Relaxed structures from a DFT study of interstitial Li at the single Shockley stacking fault (4,2) on (0001) in SiC (P63mc)

They can include metastable forms and reference structures, such as a clean host or a free molecule. Learned potentials proposed many of the starting structures, and made any amorphous part.

A guest at one site (C144LiSi144, charge +1), relaxed in r2SCAN:
289
Lattice="9.2357 -5.3322 0 0 10.6644 0 -1.5393 -0.8887 30.214" pbc="T T T"
Si 4.617 -2.666 -0.002
Si 7.696 -2.666 -0.002
Si 0 0 -0.002
Si 3.078 0 -0.002
Si 6.157 0 -0.002
Si 1.539 2.666 -0.002
Si 4.617 2.666 -0.002
Si 7.696 2.666 -0.002
Si 0 5.332 -0.002
Si 3.078 5.332 -0.002
Si 6.157 5.332 -0.002
Si 1.539 7.998 -0.002
C 4.618 -2.666 1.895
C 7.696 -2.666 1.895
C 0 0 1.895
C 3.078 0 1.895
C 6.157 0 1.894
C 1.539 2.666 1.895
C 4.617 2.666 1.895
C 7.696 2.666 1.895
C 0 5.332 1.895
C 3.078 5.332 1.894
C 6.157 5.332 1.895
C 1.539 7.999 1.895
Si 6.157 -3.555 2.513
Si 1.539 -0.889 2.514
Si 4.617 -0.888 2.513
Si 7.696 -0.889 2.513
Si 0 1.777 2.513
Si 3.078 1.777 2.513
Si 6.157 1.777 2.513
Si 1.539 4.444 2.513
Si 4.617 4.444 2.513
Si 7.696 4.444 2.514
Si 0 7.11 2.513
Si 3.078 7.11 2.513
C 6.157 -3.555 4.407
C 1.539 -0.889 4.408
C 4.617 -0.888 4.406
C 7.696 -0.889 4.406
C 0 1.777 4.408
C 3.078 1.778 4.407
C 6.157 1.777 4.406
C 1.539 4.443 4.406
C 4.618 4.444 4.406
C 7.696 4.444 4.408
C 0 7.11 4.407
C 3.078 7.11 4.406
Si 7.696 -4.443 5.026
Si 3.079 -1.778 5.024
Si 6.156 -1.777 5.025
Si 1.539 0.889 5.026
Si 4.619 0.889 5.025
Si 7.696 0.888 5.025
Si 0 3.556 5.024
Si 3.079 3.556 5.025
Si 6.156 3.554 5.024
Si 1.539 6.22 5.025
Si 4.616 6.222 5.025
Si 0 8.887 5.026
C 7.695 -4.443 6.925
C 3.08 -1.778 6.919
C 6.155 -1.776 6.919
C 1.54 0.89 6.925
C 4.619 0.89 6.919
C 7.696 0.887 6.919
C 0 3.557 6.919
C 3.08 3.556 6.919
C 6.155 3.554 6.919
C 1.539 6.219 6.919
C 4.616 6.222 6.919
C 0 8.886 6.925
Si 4.619 -2.666 7.546
Si 7.695 -2.659 7.537
Si 0 0 7.538
Si 3.085 -0.002 7.537
Si 6.157 0 7.546
Si 1.541 2.673 7.537
Si 4.617 2.666 7.546
Si 7.691 2.661 7.537
Si 0 5.334 7.546
Si 3.078 5.332 7.546
Si 6.15 5.33 7.537
Si 1.544 7.994 7.537
C 4.617 -2.666 9.448
C 7.691 -2.649 9.438
C 0 0 9.445
C 3.095 -0.003 9.438
C 6.157 0 9.446
C 1.544 2.683 9.438
C 4.618 2.667 9.448
C 7.684 2.653 9.438
C 0 5.332 9.448
C 3.078 5.332 9.446
C 6.14 5.329 9.438
C 1.551 7.986 9.438
Si 7.638 -4.41 10.022
Si 1.597 0.923 10.022
Si 0 8.82 10.022
Si 3.082 -1.779 10.071
Si 6.15 -1.769 10.072
Si 4.628 0.891 10.072
Si 7.693 0.879 10.072
Si 0 3.56 10.071
Si 3.085 3.563 10.072
Si 6.153 3.553 10.071
Si 1.542 6.211 10.072
Si 4.607 6.223 10.072
Li 0 0 11.335
C 7.694 -4.442 11.964
C 3.096 -1.787 11.964
C 6.162 -1.778 11.963
C 1.542 0.891 11.964
C 4.615 0.885 11.963
C 7.694 0.894 11.963
C 6.139 3.545 11.964
C 0 3.576 11.964
C 3.073 3.555 11.963
C 1.541 6.226 11.963
C 4.621 6.217 11.963
C 0 8.884 11.964
Si 6.15 -3.551 12.6
Si 1.599 -0.923 12.644
Si 4.628 -0.89 12.6
Si 7.692 -0.879 12.6
Si 0 1.846 12.644
Si 3.085 1.782 12.6
Si 6.151 1.769 12.6
Si 4.607 4.443 12.6
Si 7.637 4.409 12.644
Si 1.544 4.454 12.6
Si 0 7.102 12.6
Si 3.085 7.101 12.6
C 6.159 -3.555 14.483
C 1.545 -0.892 14.501
C 4.619 -0.889 14.483
C 7.696 -0.887 14.483
C 0 1.785 14.501
C 3.077 1.777 14.483
C 6.156 1.776 14.483
C 1.54 4.445 14.483
C 4.616 4.443 14.483
C 7.69 4.44 14.501
C 0 7.112 14.483
C 3.08 7.109 14.483
Si 4.618 -2.666 15.118
Si 7.69 -2.66 15.126
Si 0 0 15.122
Si 3.087 0.003 15.126
Si 6.157 0 15.119
Si 1.546 2.673 15.126
Si 4.618 2.666 15.118
Si 7.694 2.658 15.126
Si 0 5.332 15.118
Si 3.078 5.332 15.119
Si 6.148 5.335 15.126
Si 1.541 7.99 15.126
C 4.618 -2.666 16.998
C 7.695 -2.665 17.002
C 0 0 16.999
C 3.08 0.001 17.002
C 6.157 0 17
C 1.541 2.667 17.002
C 4.618 2.666 16.998
C 7.696 2.664 17.002
C 0 5.332 16.998
C 3.078 5.332 17
C 6.155 5.333 17.002
C 1.539 7.997 17.002
Si 7.695 -4.443 17.638
Si 3.079 -1.778 17.638
Si 6.155 -1.776 17.638
Si 1.54 0.889 17.638
Si 4.619 0.89 17.638
Si 7.696 0.887 17.638
Si 0 3.556 17.638
Si 3.08 3.556 17.638
Si 6.156 3.554 17.638
Si 1.539 6.219 17.638
Si 4.616 6.222 17.638
Si 0 8.886 17.638
C 7.696 -4.444 19.524
C 3.078 -1.777 19.524
C 6.156 -1.777 19.525
C 1.539 0.889 19.524
C 4.618 0.889 19.525
C 7.696 0.888 19.525
C 0 3.555 19.524
C 3.079 3.555 19.525
C 6.157 3.555 19.524
C 1.539 6.22 19.525
C 4.617 6.221 19.525
C 0 8.887 19.524
Si 4.617 -2.666 20.154
Si 7.696 -2.666 20.153
Si 0 0 20.153
Si 3.079 0 20.153
Si 6.157 0 20.154
Si 1.539 2.666 20.153
Si 4.618 2.666 20.154
Si 7.696 2.666 20.153
Si 0 5.332 20.154
Si 3.078 5.332 20.154
Si 6.157 5.332 20.153
Si 1.539 7.998 20.153
C 4.617 -2.666 22.036
C 7.696 -2.666 22.035
C 0 0 22.035
C 3.078 0 22.035
C 6.157 0 22.036
C 1.539 2.666 22.035
C 4.618 2.666 22.036
C 7.696 2.666 22.035
C 0 5.332 22.036
C 3.078 5.332 22.036
C 6.157 5.332 22.035
C 1.539 7.998 22.035
Si 6.157 -3.555 22.669
Si 1.539 -0.889 22.669
Si 4.618 -0.889 22.67
Si 7.696 -0.889 22.67
Si 0 1.777 22.669
Si 3.078 1.777 22.669
Si 6.157 1.777 22.67
Si 1.539 4.443 22.67
Si 4.618 4.444 22.67
Si 7.696 4.443 22.669
Si 0 7.11 22.669
Si 3.078 7.11 22.67
C 6.157 -3.555 24.56
C 1.539 -0.889 24.56
C 4.617 -0.889 24.56
C 7.696 -0.889 24.56
C 0 1.777 24.56
C 3.078 1.777 24.56
C 6.157 1.777 24.56
C 1.539 4.443 24.56
C 4.618 4.444 24.56
C 7.696 4.443 24.56
C 0 7.11 24.56
C 3.078 7.11 24.56
Si 4.617 -2.666 25.185
Si 7.696 -2.666 25.185
Si 0 0 25.185
Si 3.078 0 25.185
Si 6.157 0 25.185
Si 1.539 2.666 25.185
Si 4.618 2.666 25.185
Si 7.696 2.666 25.185
Si 0 5.332 25.185
Si 3.078 5.332 25.185
Si 6.157 5.332 25.185
Si 1.539 7.998 25.185
C 4.617 -2.666 27.072
C 7.696 -2.666 27.072
C 0 0 27.072
C 3.078 0 27.072
C 6.157 0 27.072
C 1.539 2.666 27.072
C 4.617 2.666 27.072
C 7.696 2.666 27.072
C 0 5.332 27.072
C 3.078 5.332 27.072
C 6.157 5.332 27.072
C 1.539 7.998 27.072
Si 7.696 -4.444 27.696
Si 3.078 -1.777 27.696
Si 6.157 -1.778 27.696
Si 1.539 0.889 27.696
Si 4.617 0.889 27.696
Si 7.696 0.889 27.696
Si 0 3.555 27.696
Si 3.078 3.555 27.696
Si 6.157 3.555 27.696
Si 1.539 6.221 27.696
Si 4.617 6.221 27.696
Si 0 8.887 27.696
C 7.696 -4.444 29.585
C 3.078 -1.777 29.585
C 6.157 -1.777 29.585
C 1.539 0.889 29.585
C 4.617 0.889 29.585
C 7.696 0.889 29.585
C 0 3.555 29.585
C 3.078 3.555 29.585
C 6.157 3.555 29.585
C 1.539 6.221 29.585
C 4.617 6.221 29.585
C 0 8.887 29.585

A guest at one site (C144LiSi144, charge +1), relaxed in r2SCAN:
289
Lattice="9.2357 -5.3322 0 0 10.6644 0 -1.5393 -0.8887 30.214" pbc="T T T"
C 4.621 -2.681 1.88
C 7.694 -2.664 1.89
C -0.02 0.006 1.88
C 3.076 0.002 1.886
C 6.172 0.006 1.88
C 1.525 2.681 1.88
C 4.627 2.681 1.88
C 7.693 2.668 1.89
C -0.003 5.334 1.888
C 3.076 5.335 1.89
C 6.154 5.334 1.888
C 1.531 7.984 1.88
Si 6.162 -3.561 2.514
Si 1.478 -0.921 2.463
Si 4.674 -0.921 2.463
Si 7.704 -0.889 2.514
Si -0.006 1.782 2.513
Si 3.076 1.847 2.463
Si 6.158 1.782 2.513
Si 7.684 4.443 2.514
Si 1.533 4.455 2.514
Si 4.618 4.455 2.514
Si -0.01 7.104 2.514
Si 3.076 7.107 2.513
Li 3.076 0.002 3.776
C 6.149 -3.552 4.404
C 1.534 -0.888 4.406
C 4.618 -0.888 4.406
C 7.691 -0.882 4.404
C -0.02 1.79 4.405
C 3.076 1.782 4.406
C 6.172 1.79 4.405
C 1.534 4.44 4.404
C 4.617 4.44 4.404
C 7.697 4.45 4.404
C 0.003 7.112 4.404
C 3.076 7.091 4.405
Si 7.683 -4.44 5.041
Si 6.161 -1.78 5.041
Si 7.704 0.892 5.041
Si -0.009 3.565 5.041
Si 3.076 3.565 5.041
Si 6.161 3.565 5.041
Si 1.532 6.213 5.041
Si 4.62 6.213 5.041
Si -0.01 8.885 5.041
Si 3.076 -1.844 5.086
Si 1.477 0.925 5.086
Si 4.675 0.925 5.086
C 7.692 -4.441 6.924
C 3.076 -1.782 6.942
C 6.153 -1.775 6.923
C 1.531 0.894 6.942
C 4.621 0.894 6.942
C 7.695 0.891 6.924
C -0.004 3.558 6.924
C 3.076 3.555 6.923
C 6.156 3.558 6.924
C 1.536 6.221 6.924
C 4.616 6.221 6.924
C -0.001 8.89 6.923
Si 4.622 -2.67 7.571
Si 7.694 -2.664 7.564
Si -0.011 -0.001 7.571
Si 3.076 0.002 7.567
Si 6.163 -0.001 7.571
Si 1.534 2.677 7.571
Si 4.617 2.677 7.571
Si 7.694 2.668 7.564
Si -0.003 5.334 7.565
Si 3.076 5.334 7.564
Si 6.154 5.334 7.565
Si 1.53 7.994 7.571
C 4.617 -2.665 9.454
C 7.694 -2.664 9.451
C -0.004 0.001 9.454
C 3.076 0.002 9.451
C 6.156 0.001 9.454
C 1.537 2.67 9.454
C 4.615 2.67 9.454
C 7.694 2.668 9.451
C -0.003 5.334 9.451
C 3.076 5.334 9.451
C 6.155 5.334 9.451
C 1.535 7.999 9.454
Si 7.692 -4.441 10.084
Si 3.076 -1.777 10.083
Si 6.156 -1.776 10.085
Si 1.536 0.891 10.083
Si 4.616 0.891 10.083
Si 7.695 0.891 10.084
Si -0.004 3.558 10.084
Si 3.076 3.558 10.085
Si 6.156 3.558 10.084
Si 1.536 6.221 10.084
Si 4.615 6.221 10.084
Si -0.004 8.888 10.085
C 7.693 -4.441 11.965
C 3.076 -1.776 11.964
C 6.155 -1.776 11.965
C 1.537 0.891 11.964
C 4.615 0.891 11.964
C 7.694 0.891 11.965
C -0.003 3.557 11.965
C 3.076 3.557 11.965
C 6.155 3.557 11.965
C 1.537 6.222 11.965
C 4.615 6.222 11.965
C -0.003 8.889 11.965
Si 6.154 -3.553 12.596
Si 1.537 -0.887 12.595
Si 4.615 -0.887 12.595
Si 7.694 -0.887 12.596
Si -0.003 1.779 12.595
Si 3.076 1.779 12.595
Si 6.155 1.779 12.595
Si 1.536 4.445 12.596
Si 4.615 4.445 12.596
Si 7.694 4.446 12.596
Si -0.002 7.111 12.596
Si 3.076 7.111 12.595
C 6.154 -3.553 14.479
C 1.537 -0.887 14.479
C 4.615 -0.887 14.479
C 7.694 -0.887 14.479
C -0.003 1.779 14.479
C 3.076 1.779 14.479
C 6.154 1.779 14.479
C 1.537 4.445 14.479
C 4.615 4.445 14.479
C 7.694 4.445 14.479
C -0.003 7.111 14.479
C 3.076 7.112 14.479
Si 4.615 -2.664 15.107
Si 7.694 -2.664 15.107
Si -0.003 0.002 15.107
Si 3.076 0.002 15.107
Si 6.154 0.002 15.107
Si 1.537 2.668 15.107
Si 4.615 2.668 15.107
Si 7.694 2.668 15.107
Si -0.003 5.334 15.107
Si 3.076 5.334 15.107
Si 6.154 5.334 15.107
Si 1.537 8 15.107
C 4.615 -2.664 16.992
C 7.694 -2.664 16.992
C -0.003 0.002 16.992
C 3.076 0.002 16.992
C 6.154 0.002 16.992
C 1.537 2.668 16.992
C 4.615 2.668 16.992
C 7.694 2.668 16.992
C -0.003 5.334 16.992
C 3.076 5.334 16.992
C 6.154 5.334 16.992
C 1.537 8 16.992
Si 7.694 -4.442 17.623
Si 3.076 -1.776 17.623
Si 6.154 -1.776 17.623
Si 1.537 0.891 17.623
Si 4.615 0.891 17.623
Si 7.694 0.891 17.623
Si -0.003 3.557 17.623
Si 3.076 3.557 17.623
Si 6.154 3.557 17.623
Si 1.537 6.223 17.623
Si 4.615 6.223 17.623
Si -0.003 8.889 17.623
C 7.694 -4.442 19.516
C 3.076 -1.775 19.516
C 6.154 -1.776 19.516
C 1.537 0.891 19.516
C 4.615 0.891 19.516
C 7.694 0.891 19.516
C -0.003 3.557 19.516
C 3.076 3.557 19.516
C 6.154 3.557 19.516
C 1.537 6.223 19.516
C 4.615 6.223 19.516
C -0.003 8.889 19.516
Si 4.615 -2.664 20.138
Si 7.694 -2.664 20.138
Si -0.003 0.002 20.138
Si 3.076 0.002 20.138
Si 6.154 0.002 20.138
Si 1.537 2.668 20.138
Si 4.615 2.668 20.138
Si 7.694 2.668 20.138
Si -0.003 5.334 20.138
Si 3.076 5.334 20.138
Si 6.155 5.334 20.138
Si 1.537 8 20.138
C 4.615 -2.664 22.027
C 7.694 -2.664 22.027
C -0.003 0.002 22.027
C 3.076 0.002 22.027
C 6.154 0.002 22.027
C 1.537 2.668 22.027
C 4.615 2.668 22.027
C 7.694 2.668 22.027
C -0.003 5.334 22.027
C 3.076 5.334 22.027
C 6.155 5.334 22.027
C 1.537 8 22.027
Si 6.154 -3.553 22.654
Si 1.537 -0.887 22.654
Si 4.615 -0.887 22.654
Si 7.694 -0.887 22.654
Si -0.003 1.779 22.654
Si 3.076 1.779 22.654
Si 6.155 1.779 22.654
Si 1.537 4.445 22.654
Si 4.615 4.445 22.654
Si 7.694 4.445 22.654
Si -0.003 7.112 22.654
Si 3.076 7.112 22.654
C 7.694 -0.887 24.55
C 4.615 4.445 24.55
C 6.154 -3.553 24.551
C 1.537 -0.887 24.551
C 4.615 -0.887 24.551
C -0.003 1.779 24.551
C 3.076 1.779 24.551
C 6.155 1.779 24.551
C 1.537 4.445 24.551
C 7.694 4.445 24.551
C -0.003 7.112 24.551
C 3.076 7.112 24.551
Si 4.615 -2.664 25.169
Si 7.694 -2.664 25.168
Si -0.003 0.002 25.169
Si 3.076 0.002 25.169
Si 6.154 0.002 25.168
Si 1.537 2.668 25.169
Si 4.615 2.668 25.168
Si 7.694 2.668 25.169
Si -0.003 5.334 25.168
Si 3.076 5.334 25.168
Si 6.154 5.334 25.168
Si 1.537 8 25.169
C 4.615 -2.664 27.063
C 7.694 -2.664 27.061
C -0.003 0.002 27.064
C 3.076 0.002 27.064
C 6.154 0.001 27.061
C 1.537 2.668 27.063
C 4.615 2.668 27.061
C 7.694 2.668 27.063
C -0.003 5.334 27.061
C 3.076 5.334 27.061
C 6.155 5.334 27.061
C 1.537 8 27.064
Si 7.693 -4.441 27.68
Si 3.076 -1.776 27.681
Si 6.156 -1.776 27.68
Si 1.537 0.891 27.681
Si 4.616 0.891 27.68
Si 7.693 0.89 27.68
Si -0.003 3.558 27.68
Si 3.076 3.558 27.68
Si 6.153 3.556 27.68
Si 1.537 6.222 27.68
Si 4.616 6.222 27.68
Si -0.003 8.889 27.681
C 7.692 -4.441 29.575
C 3.077 -1.776 29.581
C 6.156 -1.776 29.575
C 1.537 0.892 29.581
C 4.617 0.892 29.575
C 7.692 0.889 29.575
C -0.003 3.559 29.575
C 3.076 3.559 29.575
C 6.153 3.556 29.575
C 1.537 6.221 29.575
C 4.617 6.221 29.575
C -0.004 8.888 29.581
Si 6.154 -3.552 30.202
Si 1.537 -0.887 30.193
Si 4.622 -0.885 30.193
Si 7.694 -0.887 30.202
Si -0.008 1.784 30.193
Si 3.081 1.784 30.193
Si 6.156 1.78 30.202
Si 1.537 4.444 30.202
Si 4.615 4.445 30.202
Si 7.687 4.448 30.193
Si -0.004 7.104 30.193
Si 3.078 7.104 30.193
